Relaxed point defects in AsBaK (F-43m)

Each is one defect in a periodic cell, named by the atoms that it adds and removes. Nearby atoms may have rearranged, and its site needn't be the most stable one. Unless it was free, the lattice is the bulk crystal's, which may come from another functional.

One interstitial H atom (As3Ba3HK3, net moment 0.6 μB), relaxed in r2SCAN+rVV10 with the lattice free:
10
Lattice="-3.9028 -0.0048 3.8425 0.0001 0.0001 7.6848 0.014 11.7449 -19.2121" pbc="T T T"
K -1.849 9.877 -13.373
Ba -1.867 9.825 -9.535
Ba -1.858 5.953 -5.699
As -3.812 7.898 -3.776
K -1.858 5.953 -1.856
As -3.806 4.003 0.067
K -1.866 2.028 1.996
As -3.816 0.078 3.97
Ba -1.848 2.081 5.835
H -3.816 0.078 10.001
